Relaxed structures: P3221 SiO2(10-10) on Cmce BaSiN2(010)

3 cells of SiO2(10-10) on 2 of BaSiN2(010), with [0001] along [100]; the film is strained by +4.0% and +3.6% in the plane and −1.7% along its normal. The learned potential PET-MAD placed the film on the substrate, for up to three pairs of terminations. DFT then relaxed up to 6 Å on each side of the interface, with the rest of the substrate held and the rest of the film rigid, and the same atoms of each slab alone.

The interface (32 Ba, 64 N, 90 O and 77 Si atoms), relaxed in r2SCAN+rVV10:
263
Lattice="5.5994 0 0 0 15.1482 0 0 0 57.6" pbc="T T F"
Ba 2.805 0.371 6.894
Ba 0.004 3.434 6.887
Ba 2.805 7.945 6.894
Ba 0.004 11.008 6.887
N 0 0.67 7.602
N 2.801 3.132 7.603
N 0 8.244 7.602
N 2.801 10.707 7.603
N 1.401 5.685 7.689
N 4.201 5.689 7.686
N 1.401 13.259 7.689
N 4.201 13.263 7.686
Si 2.802 4.818 8.168
Si 0.002 6.558 8.167
Si 2.802 12.392 8.168
Si 0.002 14.132 8.167
Si 0.003 1.087 9.328
Si 2.803 2.716 9.33
Si 0.003 8.661 9.328
Si 2.803 10.29 9.33
N 1.403 1.901 9.891
N 4.201 1.9 9.892
N 2.803 4.391 9.901
N 0.002 6.987 9.898
N 1.403 9.476 9.891
N 4.201 9.474 9.892
N 2.803 11.966 9.901
N 0.002 14.561 9.898
Ba 0.001 4.317 10.624
Ba 2.803 7.06 10.621
Ba 0.001 11.891 10.624
Ba 2.803 14.634 10.621
Ba 0 0.492 12.57
Ba 2.8 3.295 12.57
Ba 0 8.066 12.57
Ba 2.8 10.869 12.57
N 2.8 0.611 13.286
N 0 3.176 13.286
N 1.4 5.681 13.335
N 4.2 5.681 13.335
N 2.8 8.185 13.286
N 0 10.75 13.286
N 1.4 13.255 13.335
N 4.2 13.255 13.335
Si 0 4.85 13.88
Si 2.8 6.511 13.88
Si 0 12.424 13.88
Si 2.8 14.085 13.88
Si 2.8 1.063 15.001
Si 0 2.724 15.001
Si 2.8 8.637 15.001
Si 0 10.298 15.001
N 1.4 1.894 15.546
N 4.2 1.894 15.546
N 1.4 9.468 15.546
N 4.2 9.468 15.546
N 0 4.398 15.595
N 2.8 6.963 15.595
N 0 11.972 15.595
N 2.8 14.537 15.595
Ba 2.8 4.279 16.311
Ba 0 7.082 16.311
Ba 2.8 11.853 16.311
Ba 0 14.656 16.311
Ba 2.8 0.492 18.255
Ba 0 3.295 18.255
Ba 2.8 8.066 18.255
Ba 0 10.869 18.255
N 0 0.611 18.971
N 2.8 3.176 18.971
N 1.4 5.681 19.021
N 4.2 5.681 19.021
N 0 8.185 18.971
N 2.8 10.75 18.971
N 1.4 13.255 19.021
N 4.2 13.255 19.021
Si 2.8 4.85 19.566
Si 0 6.511 19.566
Si 2.8 12.424 19.566
Si 0 14.085 19.566
Si 0 1.063 20.686
Si 2.8 2.724 20.686
Si 0 8.637 20.686
Si 2.8 10.298 20.686
N 1.4 1.894 21.231
N 4.2 1.894 21.231
N 1.4 9.468 21.231
N 4.2 9.468 21.231
N 2.8 4.398 21.281
N 0 6.963 21.281
N 2.8 11.972 21.281
N 0 14.537 21.281
Ba 0 4.279 21.996
Ba 2.8 7.082 21.996
Ba 0 11.853 21.996
Ba 2.8 14.656 21.996
Ba 0.009 0.535 23.969
Ba 2.786 3.252 23.979
Ba 5.593 8.095 23.98
Ba 2.794 10.83 23.998
N 2.826 0.575 24.635
N 2.79 8.121 24.618
N 5.593 10.803 24.595
N 1.399 13.27 24.63
N 4.201 13.265 24.588
N 5.557 3.201 24.653
N 1.388 5.658 24.66
N 4.192 5.669 24.654
Si 2.789 6.455 25.241
Si 5.591 12.474 25.193
Si 2.812 14.044 25.217
Si 5.583 4.87 25.256
Si 5.584 10.368 26.336
Si 2.805 0.995 26.379
Si 5.568 2.756 26.396
Si 2.797 8.585 26.353
N 1.375 1.852 26.746
N 1.399 9.493 26.714
N 4.201 9.464 26.72
N 4.17 1.897 26.857
N 2.782 6.924 26.935
N 5.571 12.03 26.894
N 2.814 14.47 26.923
N 0.002 4.424 26.959
Ba 0.071 7.225 27.831
Ba 0.086 14.672 27.831
Ba 2.684 4.096 27.889
Ba 2.678 11.798 27.995
O 1.262 13.291 29.845
O 1.611 3.232 30.148
O 0.964 7.52 30.181
O 4.862 14.594 30.895
O 5.015 4.669 30.966
O 4.926 9.537 30.982
Si 4.055 10.965 31.036
Si 0.493 3.39 31.194
Si 0.434 13.302 31.164
O 5.015 2.116 31.347
Si 0.31 8.325 31.349
Si 4.319 0.743 31.549
O 5.198 12.051 31.699
Si 4.269 5.8 31.76
O 4.833 7.189 32.1
O 2.825 5.457 32.277
O 3.031 0.703 32.442
O 3.042 10.765 32.381
O 1.182 13.938 32.497
O 1.252 8.736 32.604
O 0.986 3.605 32.753
Si 2.291 9.727 33.332
Si 2.154 4.49 33.415
Si 2.244 14.714 33.376
O 3.391 3.619 33.986
O 3.396 8.733 34.012
O 3.406 13.794 33.997
O 1.477 0.465 34.478
O 1.498 5.463 34.508
O 1.488 10.555 34.498
O 4.824 1.7 35.105
O 4.816 6.738 35.116
O 4.815 11.803 35.142
Si 4.086 8.198 35.343
Si 4.097 3.127 35.366
Si 4.091 13.22 35.356
Si 0.322 0.601 35.604
Si 0.322 5.65 35.604
Si 0.322 10.7 35.604
O 5.203 4.213 35.836
O 5.203 9.263 35.836
O 5.203 14.312 35.836
O 2.891 2.994 36.436
O 2.891 8.044 36.436
O 2.891 13.093 36.436
O 1.015 1.115 36.972
O 1.015 6.165 36.972
O 1.015 11.214 36.972
Si 2.207 2.048 37.553
Si 2.207 7.097 37.553
Si 2.207 12.147 37.553
O 3.398 1.115 38.136
O 3.398 6.164 38.136
O 3.398 11.214 38.136
O 1.526 2.996 38.673
O 1.526 8.045 38.673
O 1.526 13.095 38.673
O 4.809 4.212 39.271
O 4.809 9.261 39.271
O 4.809 14.311 39.271
Si 4.092 0.6 39.502
Si 4.092 5.65 39.502
Si 4.092 10.699 39.502
Si 0.322 3.126 39.752
Si 0.322 8.175 39.752
Si 0.322 13.224 39.752
O 5.203 1.688 39.983
O 5.203 6.738 39.983
O 5.203 11.787 39.983
O 2.891 0.47 40.583
O 2.891 5.519 40.583
O 2.891 10.568 40.583
O 1.015 3.64 41.119
O 1.015 8.689 41.119
O 1.015 13.739 41.119
Si 2.207 4.573 41.701
Si 2.207 9.622 41.701
Si 2.207 14.671 41.701
O 3.398 3.639 42.283
O 3.398 8.689 42.283
O 3.398 13.738 42.283
O 1.526 0.471 42.82
O 1.526 5.521 42.82
O 1.526 10.57 42.82
O 4.809 1.687 43.418
O 4.809 6.737 43.418
O 4.809 11.786 43.418
Si 4.092 3.125 43.65
Si 4.092 8.175 43.65
Si 4.092 13.224 43.65
Si 0.322 0.601 43.899
Si 0.322 5.65 43.899
Si 0.322 10.7 43.899
O 5.203 4.213 44.131
O 5.203 9.263 44.131
O 5.203 14.312 44.131
O 2.891 2.994 44.731
O 2.891 8.044 44.731
O 2.891 13.093 44.731
O 1.019 1.119 45.265
O 1.019 6.169 45.265
O 1.019 11.218 45.265
Si 2.224 2.032 45.845
Si 2.224 7.081 45.845
Si 2.224 12.131 45.845
O 3.407 1.091 46.423
O 3.407 6.14 46.423
O 3.407 11.19 46.423
O 1.591 2.962 47.005
O 1.591 8.011 47.005
O 1.591 13.06 47.005
O 4.945 4.285 47.494
O 4.945 9.335 47.494
O 4.945 14.384 47.494
Si 4.156 0.619 47.775
Si 4.156 5.669 47.775
Si 4.156 10.718 47.775
Si 0.362 3.159 48.052
Si 0.362 8.209 48.052
Si 0.362 13.258 48.052
O 5.178 1.766 48.263
O 5.178 6.816 48.263
O 5.178 11.865 48.263
O 2.987 0.325 48.874
O 2.987 5.374 48.874
O 2.987 10.424 48.874
O 1.069 3.676 49.421
O 1.069 8.726 49.421
O 1.069 13.775 49.421
Si 2.59 4.08 49.751
Si 2.59 9.129 49.751
Si 2.59 14.179 49.751
O 3.536 3.32 50.65
O 3.536 8.369 50.65
O 3.536 13.418 50.65

The strained slab of P3221 SiO2(10-10) alone (90 O and 45 Si atoms), relaxed in r2SCAN+rVV10:
135
Lattice="5.5994 0 0 0 15.1482 0 0 0 33.6" pbc="T T F"
O 1.556 2.783 6.713
O 1.556 7.833 6.713
O 1.556 12.882 6.714
O 5.028 4.551 7.236
O 5.028 9.601 7.236
O 5.028 14.65 7.236
Si 0.419 3.223 7.629
Si 0.419 8.272 7.629
Si 0.419 13.321 7.629
Si 4.207 0.671 7.856
Si 4.207 5.72 7.856
Si 4.207 10.77 7.856
O 4.791 2.105 7.967
O 4.791 7.154 7.967
O 4.791 12.203 7.967
O 2.854 0.405 8.613
O 2.854 5.455 8.613
O 2.854 10.504 8.613
O 0.885 3.676 9.168
O 0.885 8.726 9.168
O 0.885 13.775 9.168
Si 2.123 4.51 9.745
Si 2.123 9.559 9.745
Si 2.123 14.609 9.745
O 3.336 3.615 10.336
O 3.336 8.664 10.336
O 3.336 13.714 10.336
O 1.498 0.46 10.86
O 1.498 5.51 10.86
O 1.498 10.559 10.86
O 4.794 1.683 11.45
O 4.794 6.732 11.45
O 4.794 11.782 11.45
Si 4.064 3.116 11.69
Si 4.064 8.165 11.69
Si 4.064 13.214 11.69
Si 0.297 0.589 11.943
Si 0.297 5.638 11.943
Si 0.297 10.688 11.943
O 5.178 4.201 12.175
O 5.178 9.251 12.175
O 5.178 14.3 12.175
O 2.866 2.982 12.775
O 2.866 8.032 12.775
O 2.866 13.081 12.775
O 0.99 1.103 13.311
O 0.99 6.152 13.311
O 0.99 11.202 13.311
Si 2.182 2.036 13.893
Si 2.182 7.085 13.893
Si 2.182 12.135 13.893
O 3.373 1.103 14.475
O 3.373 6.152 14.475
O 3.373 11.202 14.475
O 1.501 2.984 15.012
O 1.501 8.033 15.012
O 1.501 13.083 15.012
O 4.784 4.2 15.61
O 4.784 9.249 15.61
O 4.784 14.299 15.61
Si 4.067 0.588 15.842
Si 4.067 5.638 15.842
Si 4.067 10.687 15.842
Si 0.297 3.114 16.091
Si 0.297 8.163 16.091
Si 0.297 13.212 16.091
O 5.178 1.677 16.323
O 5.178 6.726 16.323
O 5.178 11.775 16.323
O 2.866 0.458 16.922
O 2.866 5.507 16.922
O 2.866 10.556 16.922
O 0.99 3.628 17.458
O 0.99 8.677 17.458
O 0.99 13.727 17.458
Si 2.182 4.561 18.04
Si 2.182 9.61 18.04
Si 2.182 14.659 18.04
O 3.373 3.627 18.623
O 3.373 8.677 18.623
O 3.373 13.726 18.623
O 1.501 0.459 19.159
O 1.501 5.509 19.159
O 1.501 10.558 19.159
O 4.784 1.675 19.758
O 4.784 6.724 19.758
O 4.784 11.774 19.758
Si 4.067 3.113 19.989
Si 4.067 8.162 19.989
Si 4.067 13.212 19.989
Si 0.297 0.589 20.238
Si 0.297 5.638 20.238
Si 0.297 10.688 20.238
O 5.178 4.201 20.47
O 5.178 9.251 20.47
O 5.178 14.3 20.47
O 2.866 2.982 21.07
O 2.866 8.032 21.07
O 2.866 13.081 21.07
O 0.994 1.107 21.605
O 0.994 6.157 21.605
O 0.994 11.206 21.605
Si 2.199 2.02 22.184
Si 2.199 7.069 22.184
Si 2.199 12.119 22.184
O 3.382 1.079 22.762
O 3.382 6.128 22.762
O 3.382 11.178 22.762
O 1.566 2.95 23.345
O 1.566 7.999 23.345
O 1.566 13.048 23.345
O 4.92 4.273 23.833
O 4.92 9.323 23.833
O 4.92 14.372 23.833
Si 4.131 0.607 24.115
Si 4.131 5.657 24.115
Si 4.131 10.706 24.115
Si 0.337 3.147 24.391
Si 0.337 8.197 24.391
Si 0.337 13.246 24.391
O 5.154 1.754 24.602
O 5.154 6.804 24.602
O 5.154 11.853 24.602
O 2.962 0.313 25.213
O 2.962 5.362 25.213
O 2.962 10.412 25.213
O 1.044 3.664 25.76
O 1.044 8.714 25.76
O 1.044 13.763 25.76
Si 2.565 4.068 26.091
Si 2.565 9.117 26.091
Si 2.565 14.167 26.091
O 3.511 3.308 26.99
O 3.511 8.357 26.99
O 3.511 13.406 26.99

The interface (32 Ba, 64 N, 90 O and 77 Si atoms), relaxed in r2SCAN+rVV10:
263
Lattice="5.5994 0 0 0 15.1482 0 0 0 56" pbc="T T F"
Ba 2.805 0.371 6.559
Ba 0.004 3.434 6.552
Ba 2.805 7.945 6.559
Ba 0.004 11.008 6.552
N 0 0.67 7.267
N 2.801 3.132 7.268
N 0 8.244 7.267
N 2.801 10.707 7.268
N 1.401 5.685 7.354
N 4.201 5.689 7.351
N 1.401 13.259 7.354
N 4.201 13.263 7.351
Si 2.802 4.818 7.833
Si 0.002 6.558 7.832
Si 2.802 12.392 7.833
Si 0.002 14.132 7.832
Si 0.003 1.087 8.993
Si 2.803 2.716 8.995
Si 0.003 8.661 8.993
Si 2.803 10.29 8.995
N 1.403 1.901 9.557
N 4.201 1.9 9.558
N 2.803 4.391 9.566
N 0.002 6.987 9.563
N 1.403 9.476 9.557
N 4.201 9.474 9.558
N 2.803 11.966 9.566
N 0.002 14.561 9.563
Ba 0.001 4.317 10.289
Ba 2.803 7.06 10.286
Ba 0.001 11.891 10.289
Ba 2.803 14.634 10.286
Ba 0 0.492 12.235
Ba 2.8 3.295 12.235
Ba 0 8.066 12.235
Ba 2.8 10.869 12.235
N 2.8 0.611 12.951
N 0 3.176 12.951
N 1.4 5.681 13.001
N 4.2 5.681 13.001
N 2.8 8.185 12.951
N 0 10.75 12.951
N 1.4 13.255 13.001
N 4.2 13.255 13.001
Si 0 4.85 13.545
Si 2.8 6.511 13.545
Si 0 12.424 13.545
Si 2.8 14.085 13.545
Si 2.8 1.063 14.666
Si 0 2.724 14.666
Si 2.8 8.637 14.666
Si 0 10.298 14.666
N 1.4 1.894 15.211
N 4.2 1.894 15.211
N 1.4 9.468 15.211
N 4.2 9.468 15.211
N 0 4.398 15.261
N 2.8 6.963 15.261
N 0 11.972 15.261
N 2.8 14.537 15.261
Ba 2.8 4.279 15.976
Ba 0 7.082 15.976
Ba 2.8 11.853 15.976
Ba 0 14.656 15.976
Ba 2.8 0.492 17.921
Ba 0 3.295 17.921
Ba 2.8 8.066 17.921
Ba 0 10.869 17.921
N 0 0.611 18.636
N 2.8 3.176 18.636
N 0 8.185 18.636
N 2.8 10.75 18.636
N 1.4 5.681 18.686
N 4.2 5.681 18.686
N 1.4 13.255 18.686
N 4.2 13.255 18.686
Si 2.8 4.85 19.231
Si 0 6.511 19.231
Si 2.8 12.424 19.231
Si 0 14.085 19.231
Si 0 1.063 20.351
Si 2.8 2.724 20.351
Si 0 8.637 20.351
Si 2.8 10.298 20.351
N 1.4 1.894 20.896
N 4.2 1.894 20.896
N 2.8 4.398 20.946
N 0 6.963 20.946
N 1.4 9.468 20.896
N 4.2 9.468 20.896
N 2.8 11.972 20.946
N 0 14.537 20.946
Ba 0 4.279 21.662
Ba 2.8 7.082 21.662
Ba 0 11.853 21.662
Ba 2.8 14.656 21.662
Ba 2.73 3.242 23.575
Ba 0.008 0.475 23.732
Ba 5.531 8.039 23.652
Ba 2.844 10.751 23.707
N 5.44 3.174 24.18
N 1.301 5.635 24.219
N 4.078 5.685 24.188
N 2.621 8.185 24.436
N 2.873 0.366 24.472
N 0.277 10.578 24.557
N 1.343 13.204 24.596
Si 5.469 4.853 24.776
Si 2.677 6.446 24.848
N 4.186 13.009 24.786
Si 2.792 13.911 25.037
Si 0.078 12.209 25.18
Si 5.457 2.759 25.93
Si 2.712 1.053 26.099
Si 2.888 8.416 26.178
N 1.238 1.832 26.255
Si 0.149 10.128 26.32
N 4.076 1.946 26.462
N 5.482 4.411 26.466
N 4.389 9.148 26.488
N 2.748 6.736 26.575
N 0.091 11.77 26.85
Ba 2.602 4.136 27.118
N 1.631 9.303 27.145
N 2.686 14.712 27.087
Ba 5.463 14.681 27.267
Ba 5.391 6.83 27.533
Ba 3.042 11.652 27.705
Si 2.414 14.492 28.815
Si 1.848 8.997 28.905
O 1.47 13.257 29.024
O 3.481 8.814 29.307
O 3.925 14.161 29.441
O 1.119 3.295 29.458
O 3.812 3.732 29.492
O 1.02 7.805 29.474
O 1.439 10.427 29.675
O 1.731 0.56 29.756
Si 5.236 3.271 30.219
Si 2.386 3.952 30.314
O 1.905 5.504 30.31
O 4.881 11.92 30.477
O 5.094 1.717 30.635
O 4.756 6.788 30.652
Si 4.173 8.342 30.724
Si 4.395 13.428 30.826
Si 0.431 10.824 30.891
Si 0.674 0.621 31.007
Si 0.49 5.945 31.105
O 5.446 4.423 31.349
O 5.214 9.466 31.282
O 5.58 14.364 31.404
O 2.709 3.267 31.721
O 2.959 8.277 31.799
O 3.126 13.384 31.836
O 1.252 11.467 32.151
O 1.328 1.159 32.382
O 1.051 6.481 32.501
Si 2.352 12.415 32.892
Si 2.332 2.283 32.952
Si 2.336 7.358 32.955
O 3.617 1.489 33.514
O 3.523 6.409 33.516
O 3.517 11.475 33.523
O 1.672 3.266 34.049
O 1.672 8.315 34.049
O 1.672 13.365 34.049
O 4.955 4.482 34.648
O 4.955 9.531 34.648
O 4.955 14.581 34.648
Si 4.238 0.871 34.879
Si 4.238 5.92 34.879
Si 4.238 10.969 34.879
Si 0.467 3.396 35.128
Si 0.467 8.445 35.128
Si 0.467 13.494 35.128
O 5.348 1.959 35.36
O 5.348 7.008 35.36
O 5.348 12.057 35.36
O 3.036 0.74 35.96
O 3.036 5.789 35.96
O 3.036 10.839 35.96
O 1.161 3.91 36.496
O 1.161 8.959 36.496
O 1.161 14.009 36.496
Si 2.353 4.843 37.078
Si 2.353 9.892 37.078
Si 2.353 14.942 37.078
O 3.544 3.91 37.66
O 3.544 8.959 37.66
O 3.544 14.008 37.66
O 1.672 0.741 38.197
O 1.672 5.791 38.197
O 1.672 10.84 38.197
O 4.955 1.957 38.795
O 4.955 7.007 38.795
O 4.955 12.056 38.795
Si 4.238 3.395 39.027
Si 4.238 8.445 39.027
Si 4.238 13.494 39.027
Si 0.467 0.871 39.276
Si 0.467 5.92 39.276
Si 0.467 10.97 39.276
O 5.348 4.483 39.507
O 5.348 9.533 39.507
O 5.348 14.582 39.507
O 3.036 3.264 40.107
O 3.036 8.314 40.107
O 3.036 13.363 40.107
O 1.161 1.385 40.643
O 1.161 6.435 40.643
O 1.161 11.484 40.643
Si 2.353 2.318 41.225
Si 2.353 7.367 41.225
Si 2.353 12.417 41.225
O 3.544 1.385 41.808
O 3.544 6.434 41.808
O 3.544 11.484 41.808
O 1.672 3.266 42.344
O 1.672 8.315 42.344
O 1.672 13.365 42.344
O 4.955 4.482 42.943
O 4.955 9.531 42.943
O 4.955 14.581 42.943
Si 4.238 0.871 43.174
Si 4.238 5.92 43.174
Si 4.238 10.969 43.174
Si 0.469 3.396 43.42
Si 0.469 8.445 43.42
Si 0.469 13.495 43.42
O 5.338 1.965 43.67
O 5.338 7.015 43.67
O 5.338 12.064 43.67
O 3.043 0.737 44.266
O 3.043 5.787 44.266
O 3.043 10.836 44.266
O 1.191 3.895 44.78
O 1.191 8.944 44.78
O 1.191 13.994 44.78
Si 2.394 4.8 45.373
Si 2.394 9.849 45.373
Si 2.394 14.899 45.373
O 3.607 3.968 45.999
O 3.607 9.017 45.999
O 3.607 14.066 45.999
O 1.652 0.71 46.488
O 1.652 5.76 46.488
O 1.652 10.809 46.488
O 5.306 2.381 47.149
O 5.306 7.43 47.149
O 5.306 12.48 47.149
Si 0.292 0.945 47.244
Si 0.292 5.995 47.244
Si 0.292 11.044 47.244
Si 4.095 3.507 47.525
Si 4.095 8.557 47.525
Si 4.095 13.606 47.525
O 5.112 4.822 47.918
O 5.112 9.871 47.918
O 5.112 14.921 47.918
O 2.995 3.066 48.484
O 2.995 8.115 48.484
O 2.995 13.165 48.484

The strained slab of P3221 SiO2(10-10) alone (90 O and 45 Si atoms), relaxed in r2SCAN+rVV10:
135
Lattice="5.5994 0 0 0 15.1482 0 0 0 33.6" pbc="T T F"
O 1.13 3.021 7.226
O 1.13 8.07 7.225
O 1.13 13.119 7.225
O 3.897 3.32 7.32
O 3.897 8.369 7.32
O 3.897 13.418 7.32
Si 5.306 2.906 8.052
Si 2.456 3.542 8.059
Si 5.306 7.955 8.051
Si 2.456 8.59 8.058
Si 5.306 13.005 8.052
Si 2.456 13.64 8.058
O 2.056 0.043 8.384
O 2.057 5.093 8.384
O 2.056 10.141 8.384
O 5.245 1.362 8.513
O 5.246 6.411 8.512
O 5.245 11.46 8.513
Si 0.666 0.323 9.225
Si 0.666 5.373 9.225
Si 0.666 10.422 9.225
O 5.481 3.948 9.312
O 5.481 8.998 9.311
O 5.481 14.047 9.312
O 2.595 2.757 9.474
O 2.596 7.806 9.473
O 2.595 12.856 9.473
O 1.105 0.933 10.654
O 1.105 5.982 10.654
O 1.105 11.031 10.653
Si 2.275 2.046 10.884
Si 2.276 7.096 10.884
Si 2.275 12.145 10.885
O 3.613 1.309 11.405
O 3.613 6.357 11.405
O 3.613 11.407 11.405
O 1.721 3.145 11.94
O 1.721 8.194 11.94
O 1.721 13.244 11.94
O 5.003 4.361 12.539
O 5.003 9.41 12.539
O 5.003 14.46 12.539
Si 4.287 0.75 12.77
Si 4.287 5.799 12.77
Si 4.287 10.848 12.77
Si 0.516 3.275 13.019
Si 0.516 8.324 13.019
Si 0.516 13.373 13.019
O 5.397 1.838 13.251
O 5.397 6.887 13.251
O 5.397 11.936 13.251
O 3.085 0.619 13.851
O 3.085 5.668 13.851
O 3.085 10.718 13.851
O 1.21 3.789 14.387
O 1.21 8.838 14.387
O 1.21 13.888 14.387
Si 2.401 4.722 14.969
Si 2.401 9.771 14.969
Si 2.401 14.821 14.969
O 3.592 3.789 15.551
O 3.592 8.838 15.551
O 3.592 13.887 15.551
O 1.721 0.62 16.088
O 1.721 5.67 16.088
O 1.721 10.719 16.088
O 5.003 1.836 16.686
O 5.003 6.886 16.686
O 5.003 11.935 16.686
Si 4.287 3.274 16.918
Si 4.287 8.324 16.918
Si 4.287 13.373 16.918
Si 0.516 0.75 17.167
Si 0.516 5.799 17.167
Si 0.516 10.849 17.167
O 5.397 4.362 17.398
O 5.397 9.412 17.398
O 5.397 14.461 17.398
O 3.085 3.143 17.998
O 3.085 8.193 17.998
O 3.085 13.242 17.998
O 1.21 1.264 18.534
O 1.21 6.314 18.534
O 1.21 11.363 18.534
Si 2.401 2.197 19.116
Si 2.401 7.247 19.116
Si 2.401 12.296 19.116
O 3.592 1.264 19.699
O 3.592 6.313 19.699
O 3.592 11.363 19.699
O 1.721 3.145 20.235
O 1.721 8.194 20.235
O 1.721 13.244 20.235
O 5.003 4.361 20.834
O 5.003 9.41 20.834
O 5.003 14.46 20.834
Si 4.287 0.75 21.065
Si 4.287 5.799 21.065
Si 4.287 10.848 21.065
Si 0.518 3.275 21.311
Si 0.518 8.324 21.311
Si 0.518 13.373 21.311
O 5.387 1.844 21.561
O 5.387 6.894 21.561
O 5.387 11.943 21.561
O 3.092 0.616 22.157
O 3.092 5.665 22.157
O 3.092 10.715 22.157
O 1.24 3.774 22.671
O 1.24 8.823 22.671
O 1.24 13.873 22.671
Si 2.443 4.679 23.264
Si 2.443 9.728 23.264
Si 2.443 14.777 23.264
O 3.656 3.846 23.89
O 3.656 8.896 23.89
O 3.656 13.945 23.89
O 1.7 0.589 24.378
O 1.7 5.639 24.378
O 1.7 10.688 24.378
O 5.355 2.26 25.04
O 5.355 7.309 25.04
O 5.355 12.359 25.04
Si 0.341 0.824 25.135
Si 0.341 5.874 25.135
Si 0.341 10.923 25.135
Si 4.144 3.386 25.416
Si 4.144 8.436 25.416
Si 4.144 13.485 25.416
O 5.161 4.701 25.808
O 5.161 9.751 25.808
O 5.161 14.8 25.808
O 3.044 2.945 26.375
O 3.044 7.994 26.375
O 3.044 13.044 26.375
